Relaxed structures from a DFT study of N on C's site at the C core of the basal 30° Shockley partial in SiC (P63mc)

They can include metastable forms and reference structures, such as a clean host or a free molecule. Learned potentials proposed many of the starting structures, and made any amorphous part.

The defect in the dipole's cell (C447NSi448, charge -1), relaxed in r2SCAN:
896
Lattice="19.1785 -20.1684 -0.681 18.2296 20.1684 0.7312 0 0 12.3107" pbc="T T T"
Si 11.871 0.266 0.049
Si 20.817 -2.199 0.135
C 15.39 -0.332 0.086
C 17.269 -17.957 0.19
Si 20.835 -17.332 0.193
C 20.896 -5.353 0.243
Si 19.106 -4.729 0.23
C 19.049 -2.834 0.16
C 24.43 -2.8 0.187
Si 15.488 -2.216 0.191
Si 26.208 -2.136 0.198
C 15.553 -15.433 0.288
C 20.89 -15.442 0.25
Si 19.116 -14.812 0.262
C 19.146 -12.913 0.298
C 24.506 -12.927 0.321
Si 15.59 -12.29 0.33
Si 20.93 -12.292 0.298
C 15.593 -10.401 0.327
C 20.934 -10.398 0.305
Si 17.371 -9.774 0.305
Si 22.716 -9.764 0.326
C 17.36 -7.878 0.285
C 22.706 -7.86 0.318
Si 15.583 -7.262 0.3
Si 20.919 -7.245 0.285
C 15.559 -5.374 0.271
Si 13.784 -4.76 0.319
Si 24.473 -4.696 0.279
C 13.716 -2.866 0.269
C 13.809 -12.902 0.369
C 10.259 -10.387 0.427
C 26.289 -10.403 0.386
Si 12.038 -9.775 0.377
C 12.033 -7.886 0.355
Si 10.256 -7.282 0.411
Si 26.284 -7.211 0.392
C 10.255 -5.387 0.411
C 26.28 -5.299 0.359
Si 10.237 -2.311 0.355
Si 28.071 -9.768 0.451
C 28.066 -7.855 0.476
Si 8.47 -4.788 0.493
Si 29.895 -4.698 0.542
C 8.496 -2.911 0.522
C 31.672 -5.351 0.595
C 29.939 -2.801 0.602
Si 4.995 -2.219 0.647
Si 8.661 0.247 0.593
C 3.22 -2.846 0.661
Si 31.753 -2.19 0.688
C 5.075 -0.329 0.742
C 31.879 -0.297 0.836
Si 3.323 0.316 0.771
Si 35.42 0.324 0.835
Si 30.143 0.347 0.909
C 3.427 2.202 0.869
Si 7.049 2.785 0.931
C 8.853 2.108 0.981
C 30.201 2.244 1.025
Si 33.741 2.846 0.961
C 7.094 4.683 0.997
Si 5.304 5.335 0.966
Si 7.114 7.86 1.045
Si 28.481 2.972 1.142
Si 10.696 5.296 1.123
Si 32.021 5.372 1.072
C 10.692 7.211 1.127
C 28.49 4.829 1.164
Si 26.712 5.42 1.241
C 26.71 7.299 1.233
Si 12.472 7.853 1.207
Si 28.491 7.903 1.175
C 12.465 9.753 1.215
Si 24.926 10.399 1.227
C 24.928 12.281 1.221
Si 12.471 12.924 1.246
C 24.995 2.253 1.315
Si 12.521 2.787 1.349
C 12.497 4.682 1.256
C 23.181 4.754 1.322
Si 16.076 5.349 1.325
Si 21.404 5.372 1.342
C 16.053 7.245 1.283
C 21.385 7.264 1.309
Si 17.828 7.875 1.304
Si 23.155 7.896 1.285
C 17.818 9.764 1.291
C 23.15 9.777 1.265
Si 14.248 10.39 1.26
Si 19.596 10.399 1.291
C 14.252 12.29 1.279
C 19.602 12.291 1.297
Si 17.826 12.915 1.305
Si 23.155 12.908 1.267
C 17.852 14.804 1.337
C 23.173 14.79 1.298
Si 16.08 15.439 1.336
Si 21.407 15.431 1.334
Si 25.073 0.354 1.437
C 14.338 2.189 1.417
C 19.702 2.216 1.425
Si 17.915 2.837 1.423
Si 23.222 2.866 1.371
C 17.864 4.725 1.356
C 16.132 17.333 1.397
Si 17.921 17.966 1.414
C 23.341 -0.297 1.526
Si 19.805 0.321 1.534
C 18.002 19.858 1.491
C 18.056 -0.322 1.573
Si 14.454 0.302 1.601
C 19.931 -17.959 1.717
Si 18.167 -17.329 1.737
C 16.384 -2.847 1.73
C 21.728 -2.822 1.696
Si 18.147 -2.209 1.686
Si 23.5 -2.18 1.691
C 12.663 -0.351 1.694
C 18.217 -15.439 1.795
Si 16.449 -14.808 1.827
Si 21.794 -14.818 1.799
C 21.824 -12.916 1.836
Si 18.257 -12.293 1.841
C 18.261 -10.401 1.842
Si 20.041 -9.769 1.841
C 14.695 -7.88 1.847
C 20.03 -7.871 1.825
Si 18.248 -7.254 1.817
C 18.223 -5.364 1.78
C 23.581 -5.334 1.82
Si 16.442 -4.74 1.794
Si 21.782 -4.718 1.776
C 27.205 -2.721 1.817
Si 12.833 -2.225 1.815
C 16.475 -12.912 1.861
Si 12.928 -12.277 1.918
Si 23.61 -12.296 1.856
C 12.929 -10.395 1.908
C 23.611 -10.396 1.871
Si 14.705 -9.774 1.869
Si 25.394 -9.76 1.915
C 25.387 -7.847 1.92
Si 12.916 -7.27 1.885
Si 23.597 -7.23 1.861
C 12.895 -5.38 1.869
Si 11.119 -4.762 1.949
Si 27.191 -4.654 1.904
C 11.075 -2.837 1.933
Si 9.366 -9.772 1.973
C 9.365 -7.889 1.956
Si 7.587 -7.277 2.019
Si 28.965 -7.223 2.032
C 7.598 -5.4 2.042
C 28.975 -5.318 2.05
Si 5.835 -4.751 2.102
Si 7.663 -2.256 2.119
Si 29.052 -2.157 2.143
Si 32.58 -4.722 2.158
C 5.88 -2.859 2.157
C 32.631 -2.826 2.226
Si 2.346 -2.206 2.212
C 7.827 -0.371 2.192
Si 34.431 -2.199 2.264
C 2.42 -0.315 2.288
Si 0.666 0.322 2.312
Si 6.02 0.292 2.272
Si 27.634 0.551 2.346
C 34.52 -0.306 2.363
Si 32.762 0.332 2.401
C 6.127 2.174 2.438
Si 4.342 2.821 2.426
C 29.272 -0.292 2.454
C 32.844 2.22 2.495
C 4.397 4.713 2.488
Si 9.781 2.729 2.613
Si 31.094 2.862 2.566
C 9.792 4.646 2.626
C 31.126 4.752 2.616
Si 8 5.31 2.561
C 8.011 7.222 2.59
C 27.617 2.37 2.705
Si 29.373 5.417 2.696
C 29.379 7.297 2.706
Si 9.793 7.849 2.656
C 9.788 9.756 2.68
Si 11.569 10.393 2.745
Si 25.851 2.919 2.825
C 25.827 4.792 2.798
Si 13.394 5.329 2.798
Si 24.055 5.397 2.845
C 13.376 7.23 2.761
C 18.721 7.255 2.85
C 24.045 7.283 2.821
Si 15.154 7.866 2.81
Si 20.494 7.884 2.846
Si 25.82 7.903 2.778
C 15.144 9.758 2.805
C 20.486 9.77 2.828
C 25.817 9.78 2.758
Si 16.925 10.394 2.827
Si 22.261 10.402 2.808
C 11.569 12.3 2.77
C 16.931 12.29 2.839
C 22.267 12.29 2.809
Si 15.151 12.916 2.828
Si 20.493 12.915 2.836
C 11.607 2.136 2.889
C 22.353 2.23 2.929
Si 15.237 2.826 2.946
C 15.19 4.713 2.865
C 20.526 4.736 2.892
Si 18.745 5.361 2.888
C 15.177 14.807 2.86
C 20.516 14.8 2.867
Si 18.747 15.436 2.885
C 18.795 17.329 2.942
C 26.052 -0.247 2.991
Si 22.445 0.336 3.046
C 17.035 2.206 2.971
Si 20.575 2.848 2.95
C 15.403 -0.334 3.131
C 20.697 -0.311 3.092
Si 17.149 0.312 3.088
C 19.046 -2.834 3.239
Si 20.813 -2.198 3.214
C 17.27 -17.956 3.267
Si 20.836 -17.333 3.268
C 20.89 -15.442 3.328
Si 19.116 -14.812 3.34
C 15.563 -5.377 3.347
C 20.895 -5.353 3.322
Si 19.105 -4.729 3.309
C 13.743 -2.868 3.333
C 24.446 -2.787 3.263
Si 15.493 -2.22 3.261
Si 26.236 -2.117 3.282
Si 11.791 0.262 3.295
C 15.554 -15.433 3.365
C 13.81 -12.902 3.446
C 19.146 -12.913 3.375
C 24.503 -12.923 3.398
Si 15.59 -12.291 3.406
Si 20.93 -12.292 3.375
C 15.594 -10.403 3.402
C 20.934 -10.398 3.383
Si 17.372 -9.774 3.382
Si 22.715 -9.764 3.403
C 12.034 -7.892 3.433
C 17.362 -7.879 3.361
C 22.705 -7.862 3.396
Si 15.585 -7.264 3.377
Si 20.918 -7.245 3.363
C 26.282 -5.299 3.435
Si 13.787 -4.759 3.387
Si 24.479 -4.689 3.356
C 10.257 -10.386 3.505
C 26.289 -10.402 3.463
Si 12.039 -9.776 3.453
Si 28.071 -9.768 3.528
Si 10.255 -7.288 3.485
Si 26.285 -7.211 3.468
C 10.249 -5.415 3.489
C 28.066 -7.855 3.553
Si 8.475 -4.792 3.583
Si 29.893 -4.699 3.625
C 8.477 -2.919 3.642
Si 10.225 -2.311 3.599
C 31.671 -5.351 3.673
C 3.222 -2.846 3.733
C 29.934 -2.803 3.692
Si 4.999 -2.219 3.716
Si 31.748 -2.185 3.773
C 5.083 -0.328 3.787
Si 3.327 0.316 3.829
Si 8.592 0.268 3.837
C 31.859 -0.293 3.932
Si 35.423 0.325 3.913
C 3.429 2.202 3.943
Si 30.102 0.355 4.005
Si 7.033 2.805 4.019
Si 33.741 2.846 4.038
Si 5.3 5.341 4.044
C 8.813 2.139 4.079
C 30.203 2.242 4.109
C 7.084 4.696 4.076
Si 32.022 5.372 4.149
Si 7.113 7.86 4.123
C 10.218 -0.505 4.157
Si 28.475 2.928 4.229
C 28.486 4.804 4.245
Si 10.697 5.298 4.197
C 10.692 7.212 4.204
C 12.503 4.689 4.328
Si 26.714 5.414 4.32
C 26.711 7.296 4.311
Si 12.473 7.852 4.284
Si 28.49 7.906 4.252
C 12.465 9.753 4.293
C 23.151 9.777 4.342
Si 14.248 10.39 4.338
Si 24.927 10.4 4.304
C 24.93 12.283 4.297
Si 12.471 12.923 4.324
Si 23.157 12.909 4.343
C 24.995 2.263 4.389
Si 12.535 2.799 4.419
Si 23.223 2.867 4.446
C 17.863 4.725 4.435
C 23.181 4.755 4.399
Si 16.075 5.348 4.404
Si 21.404 5.373 4.419
C 16.052 7.244 4.361
C 21.384 7.265 4.387
Si 17.828 7.875 4.382
Si 23.155 7.896 4.362
C 17.818 9.764 4.369
Si 19.596 10.399 4.369
C 14.252 12.29 4.357
C 19.603 12.291 4.375
Si 17.826 12.915 4.383
C 17.852 14.803 4.415
C 23.175 14.791 4.371
Si 16.08 15.439 4.414
Si 21.408 15.431 4.409
Si 25.111 0.371 4.498
C 14.355 2.192 4.488
C 19.701 2.215 4.504
Si 17.913 2.836 4.502
C 16.133 17.332 4.474
Si 17.922 17.966 4.492
C 23.36 -0.288 4.587
Si 19.796 0.321 4.614
C 18.003 19.858 4.571
C 12.848 -0.368 4.749
C 18.04 -0.32 4.654
Si 14.537 0.301 4.661
C 19.934 -17.96 4.794
Si 18.168 -17.33 4.815
C 16.382 -2.843 4.812
C 21.731 -2.82 4.771
Si 18.143 -2.208 4.766
Si 23.505 -2.173 4.763
C 18.218 -15.439 4.873
Si 16.449 -14.809 4.905
Si 21.791 -14.814 4.878
C 16.475 -12.912 4.939
C 21.822 -12.913 4.913
Si 18.257 -12.293 4.919
Si 23.609 -12.295 4.935
C 18.261 -10.401 4.92
C 23.611 -10.395 4.949
Si 14.71 -9.78 4.947
Si 20.041 -9.77 4.919
C 14.706 -7.894 4.924
C 20.029 -7.872 4.903
Si 18.248 -7.254 4.895
Si 23.598 -7.231 4.937
C 12.928 -5.419 4.944
C 18.222 -5.364 4.859
C 23.582 -5.334 4.894
Si 16.439 -4.738 4.871
Si 21.784 -4.716 4.853
C 27.196 -2.731 4.898
Si 12.876 -2.257 4.882
Si 12.929 -12.277 4.995
C 12.93 -10.396 4.986
Si 25.395 -9.76 4.993
C 9.365 -7.889 5.038
C 25.388 -7.847 4.997
Si 12.932 -7.289 4.96
Si 11.157 -4.838 5.016
Si 27.188 -4.657 4.982
C 11.17 -3.008 5.019
Si 9.367 -9.771 5.053
Si 7.587 -7.278 5.099
Si 28.964 -7.225 5.111
C 7.591 -5.405 5.123
C 28.972 -5.322 5.129
Si 5.827 -4.756 5.181
Si 32.582 -4.723 5.235
C 5.846 -2.871 5.239
Si 7.6 -2.247 5.197
Si 29.022 -2.146 5.222
C 32.636 -2.829 5.301
Si 2.355 -2.206 5.29
Si 34.433 -2.199 5.34
C 7.615 -0.359 5.292
C 2.439 -0.314 5.365
C 34.527 -0.306 5.438
Si 0.674 0.321 5.389
Si 5.927 0.307 5.363
C 29.159 -0.262 5.515
Si 32.774 0.334 5.469
C 6.102 2.188 5.519
Si 4.332 2.832 5.505
C 32.848 2.221 5.573
Si 31.098 2.864 5.641
C 4.391 4.721 5.566
Si 8.002 5.31 5.637
Si 9.797 2.744 5.681
C 9.797 4.654 5.703
C 31.127 4.753 5.693
C 8.011 7.223 5.668
Si 9.794 7.849 5.734
C 27.589 2.373 5.779
Si 29.374 5.419 5.765
C 13.375 7.229 5.841
C 29.379 7.299 5.78
C 9.788 9.756 5.757
C 25.817 9.781 5.836
Si 11.569 10.393 5.822
C 11.569 12.3 5.848
C 10.245 -0.515 5.897
C 11.637 2.154 5.947
Si 25.836 2.929 5.9
C 15.189 4.713 5.946
C 25.821 4.799 5.878
Si 13.392 5.327 5.879
Si 24.051 5.4 5.923
C 18.722 7.255 5.927
C 24.043 7.285 5.899
Si 15.153 7.865 5.889
Si 20.494 7.884 5.923
Si 25.819 7.904 5.855
C 15.144 9.758 5.883
C 20.487 9.77 5.906
Si 16.925 10.394 5.905
Si 22.262 10.403 5.886
C 16.931 12.29 5.917
C 22.269 12.292 5.886
Si 15.152 12.915 5.906
Si 20.494 12.916 5.914
C 15.178 14.806 5.937
C 20.519 14.801 5.945
C 25.945 -0.284 6.047
C 22.357 2.231 6.006
Si 15.234 2.824 6.025
Si 20.576 2.848 6.028
C 20.527 4.736 5.97
Si 18.746 5.36 5.966
Si 18.749 15.437 5.962
C 18.8 17.33 6.02
Si 22.456 0.336 6.114
Si 27.589 0.555 6.142
C 17.032 2.206 6.053
C 15.395 -0.33 6.241
C 20.705 -0.311 6.166
Si 11.867 0.27 6.196
Si 17.145 0.313 6.185
C 17.27 -17.957 6.345
Si 20.835 -17.333 6.348
C 19.049 -2.834 6.317
C 24.43 -2.8 6.342
Si 15.493 -2.217 6.349
Si 20.817 -2.199 6.29
C 15.553 -15.433 6.443
C 20.89 -15.442 6.406
Si 19.116 -14.812 6.418
C 17.362 -7.879 6.44
Si 20.919 -7.245 6.44
C 15.563 -5.376 6.427
C 20.896 -5.353 6.399
Si 19.106 -4.729 6.385
Si 24.473 -4.696 6.434
C 13.742 -2.865 6.432
Si 26.208 -2.136 6.353
C 13.809 -12.902 6.525
C 19.146 -12.913 6.454
C 24.506 -12.926 6.476
Si 15.59 -12.291 6.486
Si 20.93 -12.292 6.453
C 15.594 -10.403 6.483
C 20.934 -10.398 6.461
C 26.289 -10.402 6.541
Si 12.039 -9.776 6.532
Si 17.372 -9.774 6.46
Si 22.716 -9.764 6.481
C 12.034 -7.892 6.511
C 22.706 -7.86 6.473
Si 15.585 -7.263 6.453
Si 26.284 -7.211 6.547
C 26.28 -5.299 6.514
Si 13.786 -4.758 6.464
Si 10.248 -2.313 6.491
C 10.258 -10.388 6.584
Si 28.071 -9.768 6.606
C 28.066 -7.855 6.631
Si 10.255 -7.287 6.57
C 10.25 -5.412 6.575
Si 8.478 -4.785 6.648
Si 29.895 -4.698 6.698
C 8.491 -2.908 6.689
Si 8.664 0.254 6.743
C 31.672 -5.351 6.75
C 3.223 -2.846 6.818
C 29.939 -2.801 6.758
Si 4.999 -2.219 6.803
Si 31.753 -2.19 6.843
C 5.076 -0.329 6.899
Si 3.324 0.316 6.927
C 31.879 -0.297 6.991
Si 35.421 0.324 6.99
C 3.427 2.202 7.024
Si 30.143 0.347 7.065
C 8.848 2.115 7.138
Si 7.048 2.788 7.086
Si 33.741 2.846 7.116
Si 5.303 5.337 7.121
C 30.201 2.244 7.181
C 7.092 4.686 7.152
Si 32.021 5.372 7.228
Si 7.113 7.86 7.201
Si 28.481 2.972 7.298
C 28.49 4.829 7.319
Si 10.696 5.296 7.278
C 10.692 7.211 7.283
Si 28.49 7.903 7.33
C 12.497 4.683 7.412
Si 26.712 5.42 7.397
C 16.053 7.245 7.439
C 26.71 7.299 7.389
Si 12.472 7.853 7.363
Si 23.155 7.896 7.44
C 12.465 9.753 7.371
C 17.818 9.764 7.446
C 23.15 9.777 7.42
Si 14.248 10.39 7.415
Si 19.596 10.399 7.446
Si 24.927 10.399 7.382
C 14.252 12.29 7.435
C 24.929 12.281 7.376
Si 12.471 12.924 7.401
Si 23.157 12.908 7.423
C 24.995 2.253 7.471
Si 12.521 2.788 7.502
Si 23.222 2.866 7.526
C 17.864 4.726 7.512
C 23.181 4.754 7.477
Si 16.076 5.349 7.481
Si 21.404 5.372 7.497
C 21.385 7.265 7.465
Si 17.828 7.876 7.459
C 19.603 12.292 7.452
Si 17.826 12.916 7.461
C 17.852 14.804 7.492
C 23.175 14.791 7.453
Si 16.08 15.439 7.491
Si 21.408 15.431 7.489
Si 25.073 0.354 7.593
C 14.338 2.189 7.57
C 19.702 2.216 7.581
Si 17.915 2.837 7.579
C 16.132 17.333 7.552
Si 17.922 17.966 7.569
C 18.002 19.858 7.647
C 18.057 -0.322 7.73
C 23.341 -0.296 7.682
Si 19.806 0.321 7.69
Si 18.149 -2.209 7.844
Si 23.5 -2.18 7.846
C 12.664 -0.353 7.845
Si 14.454 0.301 7.751
C 19.931 -17.959 7.872
Si 18.167 -17.329 7.893
C 18.224 -5.365 7.937
Si 16.443 -4.741 7.947
Si 21.782 -4.718 7.932
C 16.388 -2.848 7.891
C 21.728 -2.822 7.852
C 18.217 -15.439 7.951
Si 16.449 -14.808 7.982
Si 21.794 -14.818 7.955
C 16.475 -12.912 8.017
C 21.824 -12.916 7.991
Si 18.257 -12.293 7.996
Si 23.61 -12.296 8.012
C 18.261 -10.401 7.998
C 23.611 -10.396 8.027
Si 14.705 -9.774 8.024
Si 20.041 -9.77 7.997
C 14.695 -7.88 8.002
C 20.03 -7.871 7.981
Si 12.916 -7.27 8.035
Si 18.249 -7.254 7.972
Si 23.597 -7.231 8.017
C 12.895 -5.38 8.02
C 23.581 -5.334 7.976
C 27.205 -2.721 7.972
Si 12.834 -2.227 7.955
Si 12.928 -12.277 8.073
C 12.929 -10.395 8.064
Si 9.366 -9.773 8.131
Si 25.395 -9.76 8.071
C 9.364 -7.891 8.118
C 25.387 -7.847 8.075
Si 11.119 -4.762 8.091
Si 27.191 -4.654 8.059
C 11.074 -2.835 8.121
Si 7.587 -7.277 8.175
Si 28.965 -7.223 8.188
C 7.599 -5.401 8.198
C 28.975 -5.318 8.205
Si 5.835 -4.752 8.258
Si 32.58 -4.722 8.313
C 5.883 -2.859 8.319
Si 7.667 -2.257 8.268
Si 29.052 -2.157 8.298
C 7.831 -0.372 8.349
C 32.631 -2.826 8.381
Si 2.347 -2.206 8.367
Si 34.431 -2.199 8.419
C 2.421 -0.315 8.444
Si 6.023 0.291 8.427
C 34.52 -0.306 8.518
Si 0.666 0.322 8.467
Si 27.634 0.551 8.502
C 29.272 -0.292 8.609
Si 32.762 0.332 8.556
C 6.128 2.173 8.594
Si 4.343 2.82 8.581
C 4.397 4.713 8.643
C 32.844 2.22 8.651
Si 31.094 2.862 8.722
Si 8 5.309 8.716
C 8.011 7.222 8.745
Si 9.779 2.728 8.765
C 9.792 4.645 8.782
C 31.126 4.752 8.772
Si 9.793 7.849 8.811
C 9.788 9.756 8.835
C 27.617 2.37 8.861
Si 29.373 5.417 8.851
C 13.376 7.23 8.917
C 29.379 7.297 8.862
Si 25.82 7.903 8.933
C 25.817 9.78 8.914
Si 11.569 10.393 8.9
C 11.569 12.3 8.926
C 11.605 2.132 9.043
Si 25.851 2.919 8.98
C 15.19 4.711 9.021
C 20.526 4.736 9.048
C 25.827 4.792 8.954
Si 13.394 5.328 8.954
Si 18.745 5.36 9.044
Si 24.055 5.397 9
C 18.721 7.254 9.005
C 24.045 7.283 8.977
Si 15.154 7.865 8.966
Si 20.494 7.884 9.001
C 15.144 9.758 8.961
C 20.486 9.77 8.984
Si 16.925 10.394 8.982
Si 22.262 10.402 8.963
C 16.931 12.29 8.995
C 22.267 12.29 8.964
Si 15.151 12.916 8.983
Si 20.493 12.915 8.991
C 15.177 14.807 9.015
C 20.516 14.8 9.022
Si 18.747 15.436 9.04
C 26.052 -0.247 9.147
C 17.033 2.205 9.127
C 22.353 2.231 9.084
Si 15.235 2.823 9.1
Si 20.575 2.848 9.106
C 18.795 17.329 9.097
C 20.697 -0.311 9.248
Si 17.149 0.311 9.243
Si 22.445 0.336 9.202
C 15.4 -0.337 9.286
C 17.27 -17.956 9.422
Si 20.836 -17.333 9.423
C 19.048 -2.834 9.397
C 24.447 -2.787 9.418
Si 15.493 -2.22 9.416
Si 20.814 -2.198 9.37
Si 26.236 -2.117 9.437
Si 11.793 0.259 9.438
C 15.554 -15.433 9.52
C 20.891 -15.442 9.483
Si 19.117 -14.812 9.495
C 19.146 -12.913 9.531
Si 20.93 -12.293 9.531
C 20.934 -10.398 9.538
Si 17.372 -9.774 9.537
C 17.361 -7.878 9.517
Si 15.584 -7.263 9.53
Si 20.919 -7.245 9.518
C 15.561 -5.375 9.502
C 20.895 -5.353 9.478
Si 13.787 -4.761 9.532
Si 19.105 -4.729 9.464
Si 24.479 -4.689 9.512
C 13.727 -2.871 9.493
C 13.81 -12.902 9.602
C 24.504 -12.925 9.554
Si 15.59 -12.29 9.563
C 15.593 -10.401 9.559
C 26.289 -10.403 9.619
Si 12.038 -9.775 9.608
Si 22.716 -9.765 9.559
C 12.033 -7.886 9.588
C 22.705 -7.862 9.551
Si 10.255 -7.285 9.642
Si 26.285 -7.211 9.624
C 26.282 -5.299 9.59
C 10.258 -10.386 9.662
Si 28.071 -9.768 9.684
C 28.066 -7.855 9.708
C 10.252 -5.394 9.651
Si 8.467 -4.796 9.737
Si 10.22 -2.31 9.732
C 31.671 -5.351 9.829
Si 29.893 -4.699 9.78
C 8.491 -2.924 9.81
C 29.934 -2.803 9.848
C 3.221 -2.846 9.889
Si 4.997 -2.219 9.871
Si 31.748 -2.185 9.928
C 5.084 -0.328 9.943
Si 3.327 0.316 9.985
Si 8.595 0.259 9.99
C 31.859 -0.293 10.087
Si 35.423 0.325 10.068
C 3.429 2.201 10.099
Si 30.102 0.355 10.16
C 8.82 2.129 10.234
Si 7.036 2.801 10.173
Si 33.741 2.846 10.193
C 7.086 4.692 10.231
Si 5.301 5.339 10.199
C 10.227 -0.532 10.317
C 30.203 2.242 10.265
Si 32.022 5.373 10.305
Si 7.113 7.859 10.278
Si 28.475 2.928 10.384
C 28.486 4.805 10.401
Si 10.697 5.297 10.352
C 10.692 7.211 10.359
Si 12.473 7.852 10.44
Si 28.49 7.906 10.408
C 12.465 9.753 10.448
C 24.995 2.263 10.545
C 12.502 4.686 10.484
Si 26.714 5.415 10.475
C 16.052 7.244 10.517
C 21.384 7.265 10.542
C 26.711 7.296 10.466
Si 17.827 7.875 10.537
Si 23.155 7.896 10.517
C 17.818 9.764 10.524
C 23.15 9.777 10.498
Si 14.248 10.39 10.493
Si 19.596 10.399 10.524
Si 24.926 10.399 10.459
C 14.252 12.29 10.512
C 19.602 12.291 10.53
C 24.928 12.282 10.453
Si 12.471 12.923 10.479
Si 17.826 12.915 10.539
Si 23.155 12.908 10.498
C 23.173 14.791 10.526
C 14.349 2.184 10.644
Si 12.533 2.796 10.574
Si 23.223 2.867 10.601
C 17.863 4.724 10.59
C 23.181 4.755 10.554
Si 16.075 5.347 10.559
Si 21.404 5.373 10.574
C 17.852 14.803 10.57
Si 16.08 15.439 10.569
Si 21.407 15.431 10.564
C 16.132 17.332 10.63
Si 17.922 17.966 10.647
C 23.361 -0.288 10.742
Si 25.112 0.371 10.653
C 19.7 2.215 10.659
Si 17.912 2.835 10.657
C 18.003 19.858 10.726
C 18.039 -0.321 10.81
Si 14.537 0.294 10.815
Si 19.796 0.32 10.769
C 19.934 -17.96 10.95
C 21.732 -2.82 10.927
Si 18.143 -2.208 10.921
Si 23.505 -2.173 10.919
C 12.838 -0.384 10.903
Si 18.168 -17.33 10.97
C 18.218 -15.439 11.028
Si 21.792 -14.814 11.033
C 18.22 -5.364 11.014
C 23.582 -5.334 11.05
Si 16.438 -4.738 11.027
Si 21.784 -4.716 11.008
C 16.378 -2.844 10.968
Si 12.898 -2.252 11.032
Si 16.449 -14.809 11.06
C 16.475 -12.911 11.094
C 21.823 -12.914 11.069
Si 18.257 -12.293 11.074
Si 23.61 -12.296 11.09
C 12.929 -10.393 11.141
C 18.261 -10.401 11.076
C 23.612 -10.396 11.105
Si 14.708 -9.776 11.102
Si 20.041 -9.77 11.074
Si 25.395 -9.76 11.148
C 14.7 -7.884 11.08
C 20.029 -7.871 11.059
Si 12.925 -7.283 11.116
Si 18.247 -7.254 11.05
Si 23.598 -7.231 11.093
C 12.915 -5.392 11.099
Si 27.188 -4.657 11.137
C 27.196 -2.731 11.053
Si 12.929 -12.276 11.15
Si 9.367 -9.77 11.208
C 9.365 -7.884 11.193
C 25.388 -7.847 11.153
Si 11.15 -4.845 11.169
N 11.158 -3.011 11.163
Si 7.584 -7.28 11.254
Si 28.964 -7.225 11.266
C 7.588 -5.406 11.278
C 28.972 -5.322 11.284
Si 5.822 -4.758 11.336
Si 32.582 -4.723 11.39
C 5.845 -2.872 11.394
Si 2.353 -2.206 11.445
Si 7.594 -2.246 11.352
Si 29.022 -2.146 11.377
C 7.619 -0.361 11.447
C 32.636 -2.829 11.457
Si 34.433 -2.199 11.495
C 2.438 -0.314 11.52
Si 0.673 0.321 11.544
Si 5.927 0.307 11.518
C 34.526 -0.306 11.593
Si 32.774 0.333 11.625
C 29.16 -0.262 11.67
C 6.104 2.186 11.675
C 32.848 2.221 11.728
Si 4.333 2.831 11.66
C 4.392 4.72 11.722
Si 9.798 2.742 11.835
Si 31.098 2.864 11.796
C 31.127 4.753 11.848
Si 8.002 5.308 11.792
C 8.012 7.221 11.823
C 27.589 2.374 11.934
C 9.798 4.651 11.858
Si 29.374 5.419 11.92
C 29.38 7.299 11.936
Si 9.794 7.848 11.889
C 9.788 9.755 11.913
C 10.26 -0.547 12.041
C 25.821 4.799 12.033
Si 13.391 5.325 12.034
C 13.375 7.228 11.995
Si 15.153 7.865 12.044
Si 25.82 7.904 12.01
C 15.144 9.758 12.038
C 25.818 9.782 11.991
Si 11.569 10.392 11.978
Si 22.262 10.402 12.041
C 11.569 12.3 12.003
C 22.268 12.291 12.041
C 11.636 2.146 12.102
Si 25.836 2.929 12.055
C 15.188 4.71 12.1
C 20.527 4.736 12.125
Si 18.746 5.36 12.121
Si 24.052 5.4 12.078
C 18.722 7.254 12.082
C 24.043 7.285 12.054
Si 20.494 7.884 12.079
C 20.486 9.77 12.061
Si 16.925 10.394 12.06
C 16.931 12.289 12.072
Si 15.152 12.915 12.061
Si 20.493 12.915 12.069
C 15.178 14.806 12.093
C 20.517 14.801 12.1
Si 18.748 15.437 12.118
C 25.946 -0.284 12.202
C 17.03 2.205 12.208
C 22.357 2.231 12.161
Si 15.232 2.822 12.181
Si 20.576 2.847 12.183
C 18.798 17.33 12.175
C 20.705 -0.311 12.321
Si 17.144 0.312 12.34
Si 22.456 0.336 12.269
Si 27.589 0.555 12.296
